Relaxed structures from a DFT study of Fe on Si's site at the Frank partial of interstitial type in Si (Fd-3m)

They can include metastable forms and reference structures, such as a clean host or a free molecule. Learned potentials proposed many of the starting structures, and made any amorphous part.

The defect in the dipole's cell (FeSi623, charge -2, net moment 4 μB), relaxed in r2SCAN:
624
Lattice="20.0514 -20.3168 -0.0005 20.2121 20.3168 -0.0013 0 0 15.3992" pbc="T T T"
Si 25.348 -12.396 0.016
Si 25.367 -10.054 0.049
Si 18.639 -9.759 0.018
Si 14.104 -9.157 0.006
Si 20.89 -9.01 0.035
Si 14.135 -6.764 0.042
Si 25.562 6.786 0.035
Si 18.803 9.019 0.034
Si 25.586 9.177 -0.001
Si 21.052 9.769 0.013
Si 14.335 12.395 0.019
Si 27.652 -9.528 0.089
Si 27.658 -7.15 0.1
Si 20.926 -6.658 0.07
Si 29.928 -6.599 0.09
Si 23.206 -5.967 0.087
Si 16.369 -5.893 0.064
Si 23.266 -3.59 0.121
Si 16.392 -3.513 0.112
Si 25.551 -2.873 0.148
Si 11.807 -2.806 0.118
Si 18.671 -2.736 0.118
Si 21.044 2.748 0.115
Si 27.839 2.843 0.06
Si 23.321 3.527 0.104
Si 16.456 3.604 0.13
Si 23.332 5.907 0.057
Si 16.498 5.979 0.091
Si 9.774 6.559 0.124
Si 18.778 6.668 0.07
Si 12.04 7.138 0.109
Si 12.038 9.518 0.09
Si 14.322 10.052 0.052
Si 29.929 -4.229 0.156
Si 18.726 -0.364 0.182
Si 25.483 -0.443 0.19
Si 21.003 0.375 0.178
Si 14.169 2.895 0.16
Si 9.754 4.163 0.171
Si 14.183 0.476 0.274
Si 11.921 -0.293 0.424
Si 27.678 0.386 0.422
Si 8.297 -1.339 1.475
Si 6.009 -1.137 1.603
Si 31.171 1.253 1.583
Si 33.64 -1.134 1.732
Si 5.946 1.125 1.659
Si 33.504 1.12 1.687
Si 3.834 1.954 1.746
Si 22.077 18.348 1.74
Si 19.725 -19.148 1.763
Si 17.541 -15.997 1.849
Si 6.396 -4.769 1.842
Si 8.514 -3.634 1.841
Si 35.774 -1.94 1.778
Si 37.786 1.976 1.751
Si 31.122 3.599 1.846
Si 33.254 4.759 1.849
Si 22.132 16.006 1.838
Si 19.928 19.157 1.764
Si 24.108 -16.063 1.872
Si 19.738 -15.204 1.862
Si 26.436 -13.254 1.94
Si 13.046 -13.222 1.875
Si 19.742 -12.871 1.901
Si 15.234 -12.237 1.894
Si 21.979 -12.142 1.919
Si 15.258 -9.874 1.928
Si 10.802 -9.566 1.894
Si 17.49 -9.017 1.946
Si 10.865 -7.191 1.888
Si 33.322 -4.739 1.9
Si 35.613 -4.249 1.875
Si 6.354 4.738 1.897
Si 28.829 7.215 1.888
Si 22.202 9.029 1.941
Si 28.89 9.589 1.891
Si 24.431 9.887 1.922
Si 17.708 12.153 1.918
Si 24.441 12.245 1.886
Si 19.943 12.882 1.897
Si 26.627 13.221 1.867
Si 13.247 13.252 1.943
Si 19.937 15.214 1.858
Si 28.737 -10.444 2.019
Si 22.011 -9.805 1.956
Si 24.288 -9.174 1.975
Si 30.996 -7.505 2.023
Si 24.331 -6.807 2.003
Si 17.52 -6.653 1.984
Si 26.612 -6.172 2.019
Si 12.979 -6.019 1.97
Si 19.785 -5.879 1.999
Si 26.733 -3.76 2.036
Si 12.978 -3.586 2.033
Si 19.83 -3.514 2.037
Si 29.026 -3.049 2.036
Si 22.122 -2.785 2.049
Si 15.237 -2.729 2.044
Si 24.487 2.741 2.032
Si 19.892 3.528 2.037
Si 26.74 3.612 2.019
Si 19.922 5.892 1.997
Si 26.718 6.042 1.964
Si 13.108 6.205 2.038
Si 22.184 6.667 1.978
Si 15.389 6.825 2.013
Si 8.689 7.494 2.033
Si 15.411 9.188 1.979
Si 17.687 9.817 1.956
Si 10.954 10.437 2.019
Fe 29.048 -0.574 2.137
Si 22.161 -0.409 2.11
Si 24.44 0.342 2.142
Si 17.584 0.423 2.114
Si 17.603 2.799 2.057
Si 10.79 3.155 2.132
Si 13.071 3.799 2.075
Si 15.316 -0.336 2.171
Si 10.878 0.718 2.425
Si 8.824 -0.067 3.337
Si 5.03 -1.928 3.55
Si 30.74 0.075 3.601
Si 7.147 1.595 3.579
Si 34.603 1.929 3.572
Si 20.742 -18.344 3.691
Si 32.457 -1.599 3.674
Si 2.873 -1.16 3.654
Si 36.82 -1.145 3.681
Si 2.83 1.154 3.67
Si 36.767 1.17 3.658
Si 18.91 18.354 3.69
Si 20.817 -16.001 3.782
Si 23.036 -15.263 3.8
Si 16.438 -15.23 3.775
Si 16.411 -12.905 3.813
Si 23.07 -12.949 3.84
Si 18.628 -12.097 3.828
Si 11.949 -10.223 3.821
Si 9.715 -6.537 3.804
Si 5.189 -4.218 3.757
Si 9.739 -4.149 3.789
Si 32.237 -3.899 3.834
Si 7.439 3.881 3.819
Si 29.96 4.191 3.804
Si 34.477 4.225 3.762
Si 29.981 6.571 3.808
Si 32.108 7.731 3.805
Si 25.587 9.177 3.85
Si 27.745 10.247 3.817
Si 21.057 12.111 3.825
Si 27.798 12.61 3.797
Si 23.272 12.919 3.808
Si 16.614 12.956 3.84
Si 23.231 15.241 3.768
Si 16.64 15.271 3.8
Si 18.856 16.011 3.778
Si 25.35 -12.391 3.865
Si 25.371 -10.048 3.898
Si 18.644 -9.754 3.866
Si 27.655 -9.516 3.938
Si 14.107 -9.154 3.856
Si 20.896 -9.004 3.883
Si 27.659 -7.133 3.943
Si 14.136 -6.762 3.891
Si 20.938 -6.65 3.917
Si 23.222 -5.958 3.929
Si 16.371 -5.892 3.912
Si 23.329 3.525 3.947
Si 23.335 5.906 3.905
Si 16.498 5.979 3.941
Si 18.778 6.668 3.919
Si 25.565 6.786 3.885
Si 18.803 9.02 3.883
Si 12.037 9.52 3.942
Si 21.052 9.769 3.863
Si 14.321 10.053 3.902
Si 14.335 12.396 3.868
Si 29.922 -6.551 3.961
Si 29.92 -4.157 3.951
Si 23.297 -3.579 3.957
Si 16.394 -3.512 3.96
Si 25.603 -2.879 3.958
Si 11.807 -2.806 3.967
Si 18.674 -2.735 3.965
Si 25.737 -0.462 4.018
Si 18.731 -0.364 4.029
Si 21.012 0.375 4.02
Si 21.051 2.747 3.962
Si 14.169 2.896 4.009
Si 27.927 2.854 3.965
Si 16.456 3.604 3.979
Si 9.753 4.163 4.021
Si 9.773 6.56 3.974
Si 12.039 7.14 3.96
Si 28.109 0.358 4.136
Si 14.182 0.476 4.123
Si 11.92 -0.292 4.274
Si 8.295 -1.338 5.325
Si 31.444 1.4 5.441
Si 6.007 -1.136 5.452
Si 5.943 1.125 5.509
Si 33.712 1.144 5.516
Si 19.722 -19.146 5.61
Si 35.836 -1.951 5.612
Si 33.726 -1.119 5.556
Si 3.832 1.954 5.596
Si 37.782 1.979 5.595
Si 22.075 18.351 5.588
Si 19.925 19.158 5.61
Si 24.108 -16.062 5.722
Si 17.539 -15.994 5.695
Si 19.737 -15.203 5.71
Si 13.069 -13.193 5.728
Si 19.742 -12.87 5.749
Si 15.252 -12.22 5.745
Si 10.803 -9.565 5.745
Si 10.866 -7.19 5.739
Si 6.396 -4.768 5.692
Si 35.625 -4.252 5.726
Si 8.514 -3.633 5.691
Si 31.182 3.691 5.716
Si 6.354 4.74 5.747
Si 33.301 4.799 5.707
Si 28.83 7.218 5.743
Si 28.891 9.591 5.744
Si 24.442 12.246 5.736
Si 19.943 12.883 5.746
Si 26.627 13.221 5.717
Si 19.937 15.215 5.706
Si 22.131 16.008 5.687
Si 26.436 -13.252 5.789
Si 21.979 -12.142 5.768
Si 15.266 -9.862 5.777
Si 22.009 -9.806 5.805
Si 24.286 -9.177 5.825
Si 17.497 -9.01 5.795
Si 17.526 -6.647 5.832
Si 12.98 -6.02 5.82
Si 19.792 -5.875 5.844
Si 33.331 -4.74 5.756
Si 19.922 5.891 5.845
Si 26.719 6.048 5.817
Si 22.184 6.666 5.826
Si 22.203 9.029 5.79
Si 15.411 9.188 5.828
Si 17.687 9.818 5.805
Si 24.431 9.887 5.771
Si 17.707 12.154 5.767
Si 13.251 13.252 5.795
Si 28.738 -10.439 5.867
Si 30.998 -7.495 5.87
Si 24.319 -6.811 5.854
Si 26.601 -6.192 5.874
Si 26.654 -3.781 5.9
Si 12.978 -3.587 5.882
Si 19.84 -3.51 5.88
Si 28.93 -3.127 5.941
Si 22.137 -2.784 5.884
Si 15.237 -2.73 5.892
Si 22.211 -0.408 5.92
Si 24.518 0.34 5.929
Si 24.495 2.741 5.872
Si 17.605 2.799 5.904
Si 19.893 3.527 5.882
Si 26.738 3.619 5.87
Si 13.069 3.799 5.924
Si 13.107 6.205 5.888
Si 15.388 6.825 5.862
Si 8.69 7.498 5.883
Si 10.955 10.443 5.869
Si 15.316 -0.337 6.018
Si 17.584 0.423 5.958
Si 10.789 3.155 5.981
Si 28.833 -0.672 6.269
Si 10.874 0.718 6.275
Si 8.82 -0.066 7.187
Si 30.864 0.077 7.255
Si 5.028 -1.927 7.399
Si 7.141 1.595 7.43
Si 20.738 -18.344 7.542
Si 32.54 -1.584 7.481
Si 2.871 -1.159 7.504
Si 36.833 -1.144 7.536
Si 2.827 1.154 7.52
Si 36.81 1.171 7.53
Si 34.663 1.946 7.458
Si 18.92 18.354 7.545
Si 20.816 -16.001 7.631
Si 23.035 -15.264 7.649
Si 16.454 -15.222 7.631
Si 5.189 -4.216 7.607
Si 9.739 -4.149 7.639
Si 34.498 4.239 7.625
Si 27.798 12.612 7.647
Si 23.231 15.244 7.617
Si 18.861 16.01 7.63
Si 16.418 -12.899 7.666
Si 23.069 -12.949 7.69
Si 25.351 -12.391 7.715
Si 18.633 -12.095 7.68
Si 11.949 -10.224 7.672
Si 25.371 -10.047 7.748
Si 18.644 -9.753 7.717
Si 14.107 -9.153 7.706
Si 20.895 -9.006 7.733
Si 14.137 -6.761 7.741
Si 9.715 -6.537 7.654
Si 32.25 -3.875 7.676
Si 7.438 3.88 7.669
Si 29.95 4.18 7.659
Si 29.975 6.566 7.663
Si 25.563 6.787 7.736
Si 32.107 7.73 7.656
Si 18.803 9.019 7.731
Si 25.586 9.179 7.701
Si 21.051 9.77 7.71
Si 27.744 10.249 7.669
Si 21.057 12.112 7.673
Si 14.337 12.394 7.719
Si 23.27 12.922 7.655
Si 16.617 12.955 7.691
Si 16.645 15.27 7.653
Si 27.656 -9.518 7.789
Si 27.657 -7.135 7.799
Si 20.928 -6.655 7.768
Si 29.921 -6.552 7.81
Si 23.209 -5.967 7.783
Si 16.373 -5.891 7.76
Si 29.935 -4.151 7.845
Si 23.262 -3.59 7.817
Si 16.396 -3.511 7.807
Si 25.55 -2.883 7.836
Si 11.807 -2.807 7.817
Si 18.678 -2.735 7.808
Si 21.034 0.373 7.843
Si 21.051 2.746 7.807
Si 27.891 2.828 7.813
Si 23.327 3.521 7.79
Si 16.455 3.603 7.825
Si 23.335 5.904 7.752
Si 16.498 5.978 7.788
Si 9.773 6.56 7.823
Si 18.777 6.668 7.766
Si 12.039 7.14 7.809
Si 12.037 9.522 7.79
Si 14.323 10.052 7.753
Si 25.544 -0.46 7.944
Si 18.745 -0.364 7.862
Si 14.168 2.894 7.856
Si 9.752 4.163 7.871
Si 14.179 0.475 7.969
Si 11.919 -0.294 8.121
Si 27.795 0.31 8.126
Si 8.291 -1.338 9.175
Si 31.381 1.349 9.233
Si 6.003 -1.136 9.304
Si 33.734 -1.113 9.409
Si 5.937 1.125 9.361
Si 33.667 1.149 9.35
Si 22.079 18.349 9.442
Si 19.736 -19.147 9.473
Si 6.395 -4.767 9.542
Si 8.513 -3.632 9.541
Si 35.841 -1.947 9.466
Si 3.823 1.953 9.45
Si 37.802 1.98 9.467
Si 22.134 16.007 9.538
Si 19.931 19.158 9.467
Si 24.105 -16.064 9.572
Si 17.546 -15.993 9.551
Si 19.742 -15.203 9.563
Si 26.435 -13.252 9.639
Si 13.063 -13.202 9.578
Si 19.743 -12.871 9.602
Si 15.248 -12.226 9.595
Si 21.979 -12.144 9.619
Si 15.262 -9.867 9.628
Si 10.802 -9.566 9.596
Si 17.493 -9.014 9.645
Si 10.866 -7.191 9.588
Si 33.329 -4.736 9.602
Si 35.624 -4.249 9.575
Si 31.174 3.652 9.557
Si 6.352 4.739 9.597
Si 33.29 4.787 9.557
Si 28.826 7.216 9.596
Si 22.2 9.03 9.637
Si 28.889 9.59 9.594
Si 24.426 9.895 9.618
Si 17.71 12.151 9.617
Si 24.439 12.251 9.584
Si 19.945 12.882 9.596
Si 26.626 13.224 9.567
Si 13.252 13.255 9.643
Si 19.94 15.214 9.558
Si 28.738 -10.441 9.718
Si 22.006 -9.808 9.656
Si 24.283 -9.182 9.676
Si 30.998 -7.492 9.723
Si 24.31 -6.818 9.707
Si 17.519 -6.652 9.683
Si 26.591 -6.201 9.728
Si 12.98 -6.02 9.669
Si 19.783 -5.881 9.697
Si 12.979 -3.587 9.73
Si 19.822 -3.517 9.733
Si 22.11 -2.789 9.744
Si 15.239 -2.73 9.74
Si 24.467 2.744 9.731
Si 19.888 3.527 9.726
Si 26.722 3.607 9.725
Si 19.919 5.891 9.692
Si 26.713 6.042 9.665
Si 13.109 6.202 9.735
Si 22.18 6.667 9.671
Si 15.39 6.822 9.711
Si 8.689 7.496 9.733
Si 15.413 9.185 9.677
Si 17.689 9.815 9.654
Si 10.954 10.444 9.717
Si 26.629 -3.792 9.759
Si 28.908 -3.15 9.816
Si 22.132 -0.412 9.797
Si 24.395 0.347 9.836
Si 17.586 0.422 9.796
Si 17.601 2.798 9.75
Si 10.79 3.154 9.83
Si 13.071 3.796 9.773
Si 15.318 -0.337 9.861
Si 28.81 -0.712 10.126
Si 10.878 0.717 10.123
Si 8.823 -0.066 11.035
Si 30.842 0.07 11.09
Si 5.025 -1.927 11.253
Si 32.524 -1.589 11.321
Si 7.145 1.595 11.277
Si 34.622 1.935 11.305
Si 20.733 -18.346 11.409
Si 2.867 -1.16 11.361
Si 36.832 -1.144 11.392
Si 2.824 1.153 11.38
Si 36.78 1.17 11.378
Si 18.919 18.354 11.398
Si 20.816 -16.002 11.485
Si 23.035 -15.265 11.501
Si 16.446 -15.228 11.481
Si 23.068 -12.951 11.541
Si 16.413 -12.905 11.517
Si 18.628 -12.099 11.53
Si 11.948 -10.228 11.522
Si 9.715 -6.536 11.503
Si 5.189 -4.217 11.458
Si 9.741 -4.148 11.488
Si 32.244 -3.881 11.524
Si 7.438 3.88 11.518
Si 29.946 4.162 11.501
Si 34.489 4.23 11.476
Si 29.976 6.553 11.509
Si 32.103 7.725 11.505
Si 25.582 9.186 11.543
Si 27.742 10.251 11.517
Si 21.057 12.11 11.525
Si 27.798 12.613 11.496
Si 23.271 12.92 11.508
Si 16.618 12.954 11.539
Si 23.231 15.242 11.47
Si 16.647 15.269 11.501
Si 18.861 16.01 11.479
Si 25.349 -12.394 11.566
Si 25.368 -10.051 11.599
Si 18.64 -9.757 11.567
Si 27.655 -9.522 11.64
Si 14.105 -9.156 11.556
Si 20.89 -9.011 11.584
Si 14.134 -6.764 11.592
Si 20.922 -6.659 11.619
Si 23.201 -5.973 11.636
Si 16.369 -5.894 11.612
Si 23.304 3.533 11.642
Si 23.324 5.912 11.601
Si 16.499 5.977 11.639
Si 18.778 6.666 11.617
Si 25.551 6.8 11.576
Si 18.803 9.018 11.582
Si 12.04 9.513 11.634
Si 21.052 9.768 11.562
Si 14.324 10.049 11.599
Si 14.34 12.392 11.565
Si 27.653 -7.14 11.652
Si 29.918 -6.559 11.664
Si 29.929 -4.158 11.716
Si 23.247 -3.597 11.669
Si 16.39 -3.514 11.659
Si 25.532 -2.891 11.694
Si 11.809 -2.806 11.666
Si 18.667 -2.738 11.664
Si 18.707 -0.366 11.719
Si 20.974 0.376 11.707
Si 21.032 2.749 11.657
Si 27.878 2.818 11.662
Si 14.17 2.894 11.707
Si 16.458 3.602 11.677
Si 9.753 4.162 11.72
Si 9.774 6.558 11.672
Si 12.041 7.134 11.655
Si 25.508 -0.467 11.793
Si 14.187 0.475 11.819
Si 11.924 -0.293 11.97
Si 27.766 0.289 11.974
Si 8.297 -1.338 13.024
Si 31.336 1.325 13.101
Si 6.009 -1.137 13.152
Si 5.947 1.125 13.21
Si 33.628 1.139 13.206
Si 19.703 -19.147 13.33
Si 35.824 -1.948 13.314
Si 33.711 -1.123 13.26
Si 3.836 1.953 13.298
Si 37.757 1.973 13.329
Si 22.069 18.35 13.297
Si 19.917 19.157 13.326
Si 24.108 -16.063 13.423
Si 17.537 -15.999 13.403
Si 19.735 -15.207 13.414
Si 13.058 -13.21 13.427
Si 15.242 -12.23 13.445
Si 10.801 -9.566 13.444
Si 10.865 -7.191 13.438
Si 6.396 -4.768 13.392
Si 33.334 -4.745 13.446
Si 35.625 -4.252 13.421
Si 8.515 -3.633 13.391
Si 31.162 3.636 13.407
Si 6.354 4.738 13.447
Si 33.279 4.777 13.407
Si 28.825 7.214 13.438
Si 28.889 9.588 13.44
Si 24.441 12.246 13.436
Si 19.943 12.882 13.447
Si 26.626 13.222 13.417
Si 19.937 15.215 13.409
Si 22.131 16.008 13.39
Si 26.435 -13.254 13.489
Si 19.737 -12.875 13.452
Si 21.974 -12.148 13.469
Si 15.26 -9.87 13.478
Si 22.002 -9.812 13.506
Si 24.278 -9.186 13.526
Si 17.491 -9.017 13.496
Si 17.517 -6.654 13.533
Si 12.979 -6.02 13.52
Si 19.78 -5.882 13.548
Si 26.693 3.641 13.549
Si 19.92 5.892 13.547
Si 26.702 6.06 13.498
Si 22.181 6.667 13.528
Si 22.201 9.03 13.49
Si 15.412 9.187 13.528
Si 17.688 9.816 13.505
Si 24.43 9.888 13.471
Si 17.708 12.153 13.469
Si 13.254 13.247 13.487
Si 28.738 -10.446 13.568
Si 31.006 -7.521 13.561
Si 24.306 -6.823 13.558
Si 26.586 -6.208 13.581
Si 26.621 -3.801 13.611
Si 12.978 -3.587 13.582
Si 19.82 -3.519 13.586
Si 22.107 -2.79 13.6
Si 15.237 -2.73 13.593
Si 22.102 -0.412 13.635
Si 24.451 2.749 13.569
Si 17.601 2.799 13.606
Si 19.889 3.528 13.586
Si 13.072 3.798 13.623
Si 13.108 6.204 13.586
Si 15.39 6.823 13.562
Si 8.689 7.493 13.582
Si 10.958 10.425 13.559
Si 28.896 -3.164 13.683
Si 15.315 -0.336 13.72
Si 17.581 0.423 13.662
Si 24.348 0.353 13.667
Si 10.791 3.154 13.68
Si 28.734 -0.723 14.005
Si 10.88 0.717 13.973
Si 8.826 -0.068 14.885
Si 30.782 0.003 14.946
Si 5.031 -1.928 15.1
Si 7.15 1.595 15.128
Si 20.743 -18.346 15.244
Si 32.495 -1.617 15.168
Si 2.875 -1.16 15.206
Si 2.831 1.153 15.221
Si 36.725 1.167 15.245
Si 34.545 1.914 15.189
Si 20.816 -16.003 15.333
Si 16.435 -15.236 15.332
Si 5.189 -4.218 15.307
Si 9.74 -4.149 15.339
Si 36.796 -1.147 15.253
Si 29.923 4.162 15.338
Si 34.475 4.217 15.327
Si 27.798 12.611 15.346
Si 23.231 15.241 15.318
Si 18.855 16.011 15.33
Si 18.892 18.356 15.255
Si 23.035 -15.265 15.35
Si 23.067 -12.952 15.39
Si 16.407 -12.911 15.367
Si 18.623 -12.102 15.38
Si 11.947 -10.228 15.37
Si 9.715 -6.537 15.353
Si 32.234 -3.911 15.36
Si 7.44 3.88 15.368
Si 29.973 6.551 15.354
Si 32.098 7.724 15.351
Si 27.744 10.248 15.366
Si 21.057 12.111 15.375
Si 23.272 12.919 15.357
Si 16.614 12.957 15.391
Si 16.64 15.272 15.354
